Relaxed surfaces of Co2NiPt3 (Cmmm)

Miller indices refer to the conventional cell with roughly a = 3.8 Å, b = 11.4 Å, c = 7.3 Å. A slab's termination, or an adsorbate's site, needn't be the most stable one. Unless it was free, the lattice is the bulk crystal's, which may come from another functional.

A (132) slab (20 Co, 10 Ni and 30 Pt atoms, net moment 63 μB), relaxed in r2SCAN:
60
Lattice="8.0719 0 0 -2.6881 9.0989 0 0 0 22.9192" pbc="T T F"
Pt 1.341 2.045 7.11
Pt 6.729 2.05 7.119
Pt 4.041 2.053 7.107
Pt -1.381 6.604 7.129
Pt 4.004 6.607 7.134
Co -0.014 4.272 7.209
Co 2.66 4.265 7.201
Co 5.365 4.271 7.197
Pt 1.321 6.613 7.152
Co -0.018 8.83 7.168
Ni 2.673 8.826 7.16
Ni 5.371 8.823 7.165
Co 5.377 7.263 9.248
Pt 4.028 0.449 9.303
Pt 6.72 0.449 9.297
Pt 1.34 0.451 9.308
Co 0 2.694 9.281
Co 2.695 2.695 9.28
Co 5.37 2.705 9.279
Pt -1.345 4.985 9.319
Pt 1.339 4.979 9.311
Pt 4.035 4.975 9.309
Ni -0.026 7.268 9.252
Ni 2.694 7.262 9.254
Ni 5.364 5.703 11.447
Pt -1.346 7.948 11.437
Pt 1.338 7.949 11.425
Pt 4.029 7.954 11.431
Co -0.004 1.142 11.46
Co 2.683 1.15 11.456
Co 5.381 1.135 11.463
Pt 1.347 3.43 11.488
Pt 4.038 3.434 11.494
Pt 6.722 3.435 11.482
Ni 0.012 5.68 11.472
Co 2.688 5.692 11.46
Pt 1.345 1.835 13.622
Pt 4.037 1.836 13.616
Pt 6.725 1.834 13.611
Pt -1.351 6.399 13.6
Pt 1.341 6.409 13.61
Pt 4.037 6.405 13.608
Co 0.006 8.678 13.641
Co 2.682 8.689 13.64
Co 5.376 8.689 13.638
Co -0.001 4.12 13.671
Ni 2.682 4.122 13.666
Ni 5.402 4.115 13.667
Co 0.011 7.113 15.722
Co 2.716 7.119 15.718
Co 5.39 7.111 15.711
Pt 1.335 0.235 15.8
Pt 4.024 0.232 15.812
Pt 6.723 0.24 15.809
Ni 0.005 2.561 15.754
Ni 2.703 2.558 15.759
Co 5.394 2.553 15.751
Pt -1.314 4.779 15.791
Pt 1.373 4.777 15.786
Pt 4.055 4.77 15.767

A (010) slab (8 Co, 4 Ni and 12 Pt atoms, net moment 25.4 μB), relaxed in r2SCAN:
24
Lattice="3.806 0 0 0 7.337 0 0 0 23.7373" pbc="T T F"
Pt 0 1.827 7.115
Pt 0 5.51 7.115
Co 1.903 0 7.159
Ni 1.903 3.668 7.215
Co 0 3.668 8.921
Co 0 0 9.011
Pt 1.903 1.823 9.011
Pt 1.903 5.514 9.011
Pt 0 1.871 10.919
Ni 1.903 3.668 10.878
Pt 0 5.466 10.919
Co 1.903 0 10.965
Co 0 0 12.772
Pt 1.903 1.871 12.818
Pt 1.903 5.466 12.818
Ni 0 3.668 12.86
Co 1.903 0 14.727
Pt 0 1.823 14.726
Pt 0 5.514 14.726
Co 1.903 3.668 14.817
Ni 0 3.668 16.522
Co 0 0 16.578
Pt 1.903 1.827 16.623
Pt 1.903 5.51 16.623

A (131) slab (20 Co, 10 Ni and 30 Pt atoms, net moment 63.1 μB), relaxed in r2SCAN with the first 24 atoms held:
60
Lattice="8.0719 0 0 2.6919 7.8148 0 0 0 26.226" pbc="T T F"
Ni 2.674 0.669 10.889
Ni 5.39 0.661 10.913
Co 8.068 0.665 10.901
Pt 4.035 6.3 11.538
Pt 6.721 6.302 11.533
Pt 9.414 6.294 11.533
Co 2.684 4.11 12.162
Co 5.38 4.108 12.167
Co 8.068 4.109 12.164
Pt 1.343 1.917 12.796
Pt 4.029 1.918 12.791
Pt 6.722 1.924 12.796
Ni 5.39 7.549 13.44
Ni 2.674 7.558 13.415
Co 8.068 7.553 13.428
Pt 4.029 5.375 14.059
Pt 6.722 5.368 14.059
Pt 9.415 5.374 14.064
Co 2.688 3.182 14.693
Co 5.376 3.183 14.691
Co 8.065 3.184 14.688
Pt 1.337 0.992 15.318
Pt 4.03 0.998 15.322
Pt 6.723 0.99 15.322
Co 2.694 5.85 7.363
Co 8.061 5.847 7.378
Co 5.395 5.851 7.377
Pt 1.328 3.738 7.745
Pt 4.028 3.738 7.741
Pt 6.714 3.733 7.751
Co 2.675 1.596 8.428
Ni 5.371 1.584 8.414
Ni 8.05 1.581 8.429
Pt 4.029 7.3 8.941
Pt 6.725 7.304 8.96
Pt 9.408 7.286 8.953
Co 8.061 5.003 9.647
Co 2.696 4.996 9.653
Co 5.352 5.01 9.654
Pt 1.335 2.841 10.304
Pt 4.027 2.829 10.3
Pt 6.716 2.836 10.298
Ni 2.7 6.628 15.981
Co 5.381 6.634 15.979
Ni 8.056 6.632 15.967
Pt 4.03 4.41 16.543
Pt 9.415 4.419 16.544
Pt 6.722 4.423 16.55
Co 8.073 2.248 17.248
Co 5.397 2.264 17.233
Co 2.659 2.263 17.257
Pt 1.344 0.007 17.845
Pt 4.032 0.005 17.843
Pt 6.714 0.005 17.831
Co 2.686 5.716 18.446
Ni 5.365 5.714 18.442
Ni 8.077 5.719 18.451
Pt 6.72 3.59 19.046
Pt 1.337 3.59 19.059
Pt 4.032 3.583 19.052

A (112) slab (16 Co, 8 Ni and 24 Pt atoms, net moment 50.6 μB), relaxed in r2SCAN with the first 16 atoms held:
48
Lattice="6.0153 0 0 2.4082 10.2944 0 0 0 23.6613" pbc="T T F"
Pt 3.004 1.807 10.536
Co 3.612 4.384 10.542
Pt 4.208 6.964 10.545
Ni 4.83 9.528 10.545
Pt 0.603 0.961 11.395
Co 1.199 3.541 11.398
Pt 1.808 6.119 11.405
Ni 2.389 8.692 11.395
Pt 4.209 0.123 12.257
Co 4.811 2.696 12.257
Pt 5.413 5.27 12.257
Co 6.015 7.844 12.257
Co 2.408 1.852 13.115
Pt 3.004 4.432 13.119
Ni 3.626 6.995 13.119
Pt 4.208 9.569 13.109
Pt 5.405 0.12 7.19
Pt 6.636 5.266 7.197
Co 5.969 2.592 7.251
Co 7.172 7.753 7.277
Ni 3.658 1.736 8.001
Pt 4.219 4.368 7.957
Pt 5.423 9.527 7.977
Co 4.859 6.863 8.053
Pt 1.858 3.454 8.739
Co 2.464 6.069 8.738
Ni 1.227 0.917 8.767
Pt 3.06 8.648 8.755
Co 4.837 0.082 9.657
Pt 5.439 2.677 9.727
Co 6.014 5.217 9.668
Pt 6.642 7.801 9.722
Pt 6.584 3.563 13.927
Pt 7.794 8.717 13.914
Co 5.996 1.025 13.966
Ni 7.195 6.16 13.983
Co 3.56 0.163 14.913
Pt 4.149 2.76 14.911
Co 4.751 5.31 14.913
Pt 5.352 7.91 14.917
Co 3.543 9.647 15.62
Pt 1.782 1.853 15.688
Ni 2.346 4.483 15.666
Pt 2.978 6.992 15.667
Ni 6.052 3.634 16.427
Pt 6.607 6.095 16.436
Co 7.282 8.786 16.357
Pt 5.4 0.988 16.463

A (132) slab (16 Co, 8 Ni and 24 Pt atoms, net moment 50.6 μB), relaxed in r2SCAN:
48
Lattice="8.0719 0 0 -2.6881 9.0989 0 0 0 20.7496" pbc="T T F"
Pt 1.33 2.05 7.117
Pt 4.028 2.058 7.118
Pt 6.718 2.051 7.118
Pt -1.326 6.605 7.136
Pt 4.058 6.599 7.142
Co 0.007 8.842 7.146
Ni 2.7 8.83 7.14
Ni 5.397 8.82 7.146
Co -0.004 4.281 7.205
Co 2.697 4.276 7.201
Co 5.41 4.279 7.198
Pt 1.375 6.613 7.161
Co 5.394 7.272 9.248
Pt 4.033 0.449 9.291
Pt 6.723 0.448 9.283
Pt 1.344 0.453 9.296
Co -0.005 2.7 9.285
Co 2.679 2.702 9.277
Co 5.381 2.712 9.281
Pt -1.355 5.003 9.338
Pt 1.332 4.998 9.324
Pt 4.031 4.983 9.327
Ni -0.012 7.279 9.251
Ni 2.719 7.265 9.264
Pt -1.336 7.977 11.426
Pt 1.351 7.972 11.412
Pt 4.037 7.992 11.423
Co 0.005 1.174 11.472
Co 2.69 1.176 11.465
Co 5.375 1.164 11.469
Pt 1.341 3.423 11.453
Pt 4.033 3.428 11.466
Pt 6.723 3.427 11.459
Ni 0.008 5.696 11.499
Co 2.674 5.703 11.501
Ni 5.349 5.71 11.486
Co 0 8.693 13.545
Co 5.372 8.699 13.549
Pt 1.354 1.826 13.632
Pt 4.039 1.825 13.632
Pt 6.728 1.818 13.631
Co -0.011 4.132 13.604
Ni 5.368 4.144 13.61
Ni 2.671 4.155 13.604
Pt -1.378 6.361 13.589
Pt 1.322 6.369 13.614
Pt 4.01 6.376 13.608
Co 2.658 8.696 13.551

A (132) slab with O added as an adsorbate (16 Co, 8 Ni, 1 O and 24 Pt atoms, net moment 50.9 μB), relaxed in r2SCAN with the first 24 atoms held:
49
Lattice="8.0719 0 0 -2.6881 9.0989 0 0 0 20.7496" pbc="T T F"
Pt 1.33 2.05 5.867
Pt 4.028 2.058 5.868
Pt 6.718 2.051 5.868
Co 5.41 4.279 5.948
Pt -1.326 6.605 5.886
Pt 1.375 6.613 5.911
Pt 4.058 6.599 5.892
Co 0.007 8.842 5.896
Ni 2.7 8.83 5.89
Ni 5.397 8.82 5.896
Co -0.004 4.281 5.955
Co 2.697 4.276 5.951
Pt 4.033 0.449 8.041
Pt 6.723 0.448 8.033
Pt 1.344 0.453 8.046
Co -0.005 2.7 8.035
Co 2.679 2.702 8.027
Co 5.381 2.712 8.031
Ni -0.012 7.279 8.001
Ni 2.719 7.265 8.014
Co 5.394 7.272 7.998
Pt -1.355 5.003 8.088
Pt 1.332 4.998 8.074
Pt 4.031 4.983 8.077
Co -0.013 1.17 10.224
Co 2.678 1.175 10.205
Co 5.387 1.164 10.21
Pt 1.338 3.415 10.218
Pt 4.025 3.421 10.203
Pt 6.72 3.433 10.203
Ni 0.011 5.701 10.231
Co 2.669 5.7 10.231
Ni 5.344 5.706 10.221
Pt -1.347 7.985 10.194
Pt 1.334 7.996 10.202
Pt 4.037 7.994 10.186
Ni 2.693 4.118 12.348
Pt -1.371 6.274 12.304
Pt 4.012 6.334 12.337
Co 2.699 8.689 12.294
Pt 4.043 1.818 12.358
Pt 6.689 1.849 12.371
Pt 1.337 1.901 12.416
Co 0.001 4.122 12.351
Ni 5.334 4.119 12.369
Pt 1.345 6.321 12.352
Co 0.053 8.603 12.411
Co 5.265 8.666 12.398
O 1.317 0.103 13.454
